Relaxed structures: Pbcn W2C(010) on Fd-3m Si(110)

4 cells of W2C(010) on 5 of Si(110), with [001] along [001]; the film is strained by +4.6% and +2.0% in the plane and −3.1% along its normal. The learned potential PET-MAD placed the film on the substrate, for up to three pairs of terminations. DFT then relaxed up to 6 Å on each side of the interface, with the rest of the substrate held and the rest of the film rigid, and the same atoms of each slab alone.

The interface (32 C, 10 H, 120 Si and 64 W atoms), relaxed in r2SCAN+rVV10:
226
Lattice="0 5.431 0 -19.2015 0 0 0 0 48" pbc="T T F"
H -19.193 2.223 6.803
H -15.353 2.223 6.803
H -11.513 2.223 6.803
H -7.673 2.223 6.803
H -3.832 2.223 6.803
H -17.27 4.58 6.803
H -13.43 4.58 6.803
H -9.589 4.58 6.803
H -5.749 4.58 6.803
H -1.909 4.58 6.803
Si -17.274 0.02 8.018
Si -13.434 0.02 8.018
Si -9.593 0.02 8.018
Si -5.753 0.02 8.018
Si -1.913 0.02 8.018
Si -19.193 1.355 8.02
Si -15.353 1.355 8.02
Si -11.513 1.355 8.02
Si -7.672 1.355 8.02
Si -3.832 1.355 8.02
Si -19.196 2.723 9.919
Si -15.355 2.723 9.919
Si -11.515 2.723 9.919
Si -7.675 2.723 9.919
Si -3.834 2.723 9.919
Si -17.275 4.077 9.918
Si -13.434 4.077 9.918
Si -9.594 4.077 9.918
Si -5.754 4.077 9.918
Si -1.913 4.077 9.918
Si -17.279 0.004 11.833
Si -13.439 0.004 11.833
Si -9.598 0.004 11.833
Si -5.758 0.004 11.833
Si -1.918 0.004 11.833
Si -19.198 1.359 11.831
Si -15.357 1.359 11.831
Si -11.517 1.359 11.831
Si -7.677 1.359 11.831
Si -3.836 1.359 11.831
Si -15.361 2.716 13.746
Si -11.521 2.716 13.746
Si -7.681 2.716 13.746
Si -3.84 2.716 13.746
Si 0 2.716 13.746
Si -17.281 4.073 13.746
Si -13.441 4.073 13.746
Si -9.601 4.073 13.746
Si -5.76 4.073 13.746
Si -1.92 4.073 13.746
Si -17.281 0 15.666
Si -13.441 0 15.666
Si -9.601 0 15.666
Si -5.76 0 15.666
Si -1.92 0 15.666
Si -15.361 1.358 15.666
Si -11.521 1.358 15.666
Si -7.681 1.358 15.666
Si -3.84 1.358 15.666
Si 0 1.358 15.666
Si -15.361 2.716 17.586
Si -11.521 2.716 17.586
Si -7.681 2.716 17.586
Si -3.84 2.716 17.586
Si 0 2.716 17.586
Si -17.281 4.073 17.586
Si -13.441 4.073 17.586
Si -9.601 4.073 17.586
Si -5.76 4.073 17.586
Si -1.92 4.073 17.586
Si -17.281 0 19.507
Si -13.441 0 19.507
Si -9.601 0 19.507
Si -5.76 0 19.507
Si -1.92 0 19.507
Si -15.361 1.358 19.507
Si -11.521 1.358 19.507
Si -7.681 1.358 19.507
Si -3.84 1.358 19.507
Si 0 1.358 19.507
Si -15.361 2.716 21.427
Si -11.521 2.716 21.427
Si -7.681 2.716 21.427
Si -3.84 2.716 21.427
Si 0 2.716 21.427
Si -17.281 4.073 21.427
Si -13.441 4.073 21.427
Si -9.601 4.073 21.427
Si -5.76 4.073 21.427
Si -1.92 4.073 21.427
Si -17.281 0 23.347
Si -13.441 0 23.347
Si -9.601 0 23.347
Si -5.76 0 23.347
Si -1.92 0 23.347
Si -15.361 1.358 23.347
Si -11.521 1.358 23.347
Si -7.681 1.358 23.347
Si -3.84 1.358 23.347
Si 0 1.358 23.347
Si -7.703 2.689 25.24
Si -3.836 2.715 25.239
Si -15.343 2.789 25.228
Si -5.775 3.983 25.188
Si -11.528 2.708 25.276
Si -19.184 2.75 25.262
Si -17.273 4.128 25.311
Si -13.415 4.112 25.324
Si -9.607 4.057 25.274
Si -1.928 4.078 25.279
Si -7.649 1.244 27.072
Si -3.956 1.305 27.089
Si -15.291 1.471 27.13
Si -5.772 5.283 27.081
Si -17.246 0.129 27.219
Si -1.972 0.057 27.167
Si -11.469 1.372 27.205
Si -0.045 1.416 27.183
Si -9.594 5.383 27.212
Si -13.428 0.044 27.285
Si -4.725 2.129 29.137
Si -7.132 2.271 29.076
Si -0.448 2.449 29.239
Si -15.101 2.522 29.233
Si -16.602 4.387 29.16
Si -1.543 4.503 29.248
Si -11.18 2.471 29.266
Si -5.715 4.379 29.299
Si -9.98 4.485 29.36
Si -14.038 4.767 29.511
C -7.145 4.659 30.844
C -11.964 4.601 30.891
C -2.384 4.747 30.926
W -5.955 0.885 31.024
W -13.17 2.926 31.04
C -16.858 4.726 30.977
W -10.752 0.799 31.13
W -15.489 0.854 31.077
W -1.085 0.93 31.136
W -18.028 3.027 31.119
W -8.428 3.061 31.08
W -3.637 3.129 31.077
W -8.444 0.161 32.345
C -2.391 1.997 32.344
W -13.243 0.123 32.375
W -18.069 0.212 32.403
W -3.62 0.219 32.434
C -11.978 1.896 32.422
C -7.18 1.941 32.362
C -16.789 1.972 32.376
W -15.523 3.718 32.423
W -10.726 3.663 32.442
W -5.902 3.728 32.408
W -1.137 3.754 32.47
W -6.029 1.035 33.941
C -9.555 4.649 33.915
C -19.175 4.697 33.943
C -14.388 4.658 33.912
C -4.776 4.677 33.923
W -15.643 1.027 33.951
W -10.832 0.986 33.972
W -1.264 1.071 33.973
W -8.326 2.843 33.951
W -17.917 2.896 33.972
W -13.128 2.866 33.956
W -3.535 2.878 33.959
W -13.128 0.135 35.341
W -8.331 0.146 35.333
W -6.04 3.737 35.334
W -17.938 0.178 35.373
W -3.53 0.188 35.357
C -14.377 1.938 35.365
C -9.57 1.929 35.372
C -19.179 1.96 35.381
C -4.794 1.955 35.379
W -15.625 3.735 35.359
W -10.822 3.719 35.361
W -1.224 3.745 35.367
W -15.53 1.033 36.91
W -10.729 1.033 36.91
W -5.929 1.033 36.91
W -1.129 1.033 36.91
W -18.028 2.872 36.909
W -13.227 2.872 36.909
W -8.427 2.872 36.909
W -3.627 2.872 36.909
C -16.779 4.668 36.882
C -11.979 4.668 36.882
C -7.178 4.668 36.882
C -2.378 4.668 36.882
W -18.041 0.141 38.293
W -13.24 0.141 38.293
W -8.44 0.141 38.293
W -3.639 0.141 38.293
C -16.781 1.951 38.33
C -11.98 1.951 38.33
C -7.18 1.951 38.33
C -2.38 1.951 38.33
W -15.521 3.761 38.294
W -10.72 3.761 38.294
W -5.92 3.761 38.294
W -1.12 3.761 38.294
W -15.711 1.004 39.9
W -10.911 1.004 39.9
W -6.11 1.004 39.9
W -1.31 1.004 39.9
W -17.852 2.898 39.899
W -13.051 2.898 39.899
W -8.251 2.898 39.899
W -3.45 2.898 39.899
C -19.182 4.666 39.851
C -14.382 4.666 39.851
C -9.582 4.666 39.851
C -4.781 4.666 39.851
W -17.946 0.346 41.034
W -13.145 0.346 41.034
W -8.345 0.346 41.034
W -3.545 0.346 41.034
W -15.62 3.554 41.034
W -10.82 3.554 41.034
W -6.019 3.554 41.034
W -1.219 3.554 41.034
C -19.178 1.953 41.334
C -14.378 1.953 41.334
C -9.577 1.953 41.334
C -4.777 1.953 41.334

The strained slab of Pbcn W2C(010) alone (32 C and 64 W atoms), relaxed in r2SCAN+rVV10:
96
Lattice="0 5.431 0 -19.2015 0 0 0 0 24" pbc="T T F"
C -16.914 4.693 6.788
C -12.113 4.693 6.788
C -7.313 4.693 6.788
C -2.513 4.693 6.788
W -15.649 0.864 7.088
W -10.849 0.864 7.088
W -6.049 0.864 7.088
W -1.248 0.864 7.088
W -18.178 3.091 7.088
W -13.377 3.091 7.088
W -8.577 3.091 7.088
W -3.777 3.091 7.088
W -18.226 0.201 8.213
W -13.425 0.201 8.213
W -8.625 0.201 8.213
W -3.825 0.201 8.213
C -16.914 1.978 8.223
C -12.113 1.978 8.223
C -7.313 1.978 8.223
C -2.513 1.978 8.223
W -15.601 3.755 8.213
W -10.801 3.755 8.213
W -6.001 3.755 8.213
W -1.2 3.755 8.213
W -15.805 1.101 9.827
W -11.004 1.101 9.827
W -6.204 1.101 9.827
W -1.403 1.101 9.827
W -18.023 2.855 9.827
W -13.223 2.855 9.827
W -8.423 2.855 9.827
W -3.622 2.855 9.827
C -14.514 4.693 9.767
C -9.713 4.693 9.767
C -4.913 4.693 9.767
C -0.113 4.693 9.767
W -18.074 0.173 11.215
W -13.273 0.173 11.215
W -8.473 0.173 11.215
W -3.672 0.173 11.215
C -14.514 1.978 11.238
C -9.713 1.978 11.238
C -4.913 1.978 11.238
C -0.112 1.978 11.238
W -15.754 3.782 11.216
W -10.954 3.782 11.216
W -6.154 3.782 11.216
W -1.353 3.782 11.216
C -16.914 4.694 12.744
C -12.113 4.694 12.744
C -7.313 4.694 12.744
C -2.513 4.694 12.744
W -15.664 1.059 12.773
W -10.864 1.059 12.773
W -6.064 1.059 12.773
W -1.263 1.059 12.773
W -18.162 2.898 12.772
W -13.362 2.898 12.772
W -8.561 2.898 12.772
W -3.761 2.898 12.772
W -18.175 0.167 14.156
W -13.375 0.167 14.156
W -8.574 0.167 14.156
W -3.774 0.167 14.156
C -16.915 1.977 14.193
C -12.115 1.977 14.193
C -7.314 1.977 14.193
C -2.514 1.977 14.193
W -15.655 3.787 14.157
W -10.855 3.787 14.157
W -6.054 3.787 14.157
W -1.254 3.787 14.157
C -14.517 4.692 15.713
C -9.716 4.692 15.713
C -4.916 4.692 15.713
C -0.115 4.692 15.713
W -15.846 1.03 15.762
W -11.045 1.03 15.762
W -6.245 1.03 15.762
W -1.444 1.03 15.762
W -17.986 2.924 15.761
W -13.186 2.924 15.761
W -8.385 2.924 15.761
W -3.585 2.924 15.761
W -18.08 0.372 16.896
W -13.28 0.372 16.896
W -8.479 0.372 16.896
W -3.679 0.372 16.896
W -15.754 3.58 16.897
W -10.954 3.58 16.897
W -6.154 3.58 16.897
W -1.353 3.58 16.897
C -14.512 1.979 17.197
C -9.712 1.979 17.197
C -4.912 1.979 17.197
C -0.111 1.979 17.197

The strained slab of Pbcn W2C(010) alone (32 C and 64 W atoms), relaxed in r2SCAN+rVV10:
96
Lattice="0 5.431 0 -19.2015 0 0 0 0 24" pbc="T T F"
C -18.816 4.553 6.704
C -14.016 4.554 6.704
C -9.215 4.553 6.704
C -4.415 4.554 6.704
W -14.918 0.902 6.973
W -10.117 0.901 6.973
W -5.317 0.901 6.973
W -0.516 0.901 6.973
W -17.913 2.774 6.972
W -13.113 2.775 6.972
W -8.312 2.774 6.972
W -3.512 2.775 6.972
C -16.416 1.839 8.204
C -11.615 1.839 8.203
C -6.815 1.839 8.203
C -2.015 1.839 8.203
W -17.639 0.096 8.315
W -12.839 0.096 8.315
W -8.038 0.096 8.315
W -3.238 0.096 8.315
W -15.192 3.581 8.316
W -10.391 3.58 8.316
W -5.59 3.58 8.316
W -0.79 3.58 8.316
W -15.217 0.913 9.77
W -10.417 0.913 9.769
W -5.616 0.913 9.77
W -0.816 0.913 9.77
W -17.614 2.764 9.769
W -12.813 2.764 9.769
W -8.013 2.764 9.769
W -3.213 2.764 9.769
C -16.416 4.554 9.759
C -11.615 4.554 9.758
C -6.815 4.554 9.759
C -2.014 4.554 9.758
W -17.605 0.054 11.24
W -12.805 0.054 11.24
W -8.005 0.054 11.24
W -3.204 0.054 11.24
W -15.225 3.623 11.239
W -10.425 3.623 11.239
W -5.625 3.623 11.24
W -0.824 3.623 11.24
C -18.815 1.839 11.273
C -14.015 1.838 11.273
C -9.215 1.839 11.273
C -4.414 1.838 11.273
W -15.245 0.906 12.731
W -10.445 0.906 12.731
W -5.645 0.906 12.731
W -0.844 0.906 12.731
W -17.586 2.771 12.732
W -12.786 2.771 12.732
W -7.986 2.771 12.732
W -3.185 2.771 12.732
C -18.816 4.554 12.712
C -14.015 4.554 12.712
C -9.215 4.554 12.712
C -4.414 4.554 12.712
W -17.642 0.044 14.21
W -12.842 0.044 14.21
W -8.041 0.044 14.21
W -3.241 0.044 14.21
C -16.417 1.84 14.197
C -11.617 1.84 14.197
C -6.816 1.84 14.197
C -2.016 1.84 14.197
W -15.189 3.634 14.209
W -10.389 3.634 14.209
W -5.588 3.634 14.209
W -0.788 3.634 14.209
W -15.246 0.89 15.692
W -10.446 0.89 15.692
W -5.645 0.89 15.692
W -0.845 0.89 15.692
W -17.584 2.779 15.696
W -12.784 2.779 15.696
W -7.984 2.779 15.696
W -3.183 2.779 15.696
C -16.417 4.552 15.717
C -11.617 4.552 15.717
C -6.817 4.552 15.717
C -2.016 4.552 15.717
W -17.87 0.087 16.948
W -13.07 0.087 16.948
W -8.269 0.087 16.948
W -3.469 0.087 16.948
W -14.966 3.579 16.947
W -10.166 3.579 16.947
W -5.366 3.579 16.947
W -0.565 3.579 16.947
C -18.816 1.835 17.232
C -14.015 1.835 17.232
C -9.215 1.835 17.232
C -4.415 1.835 17.232
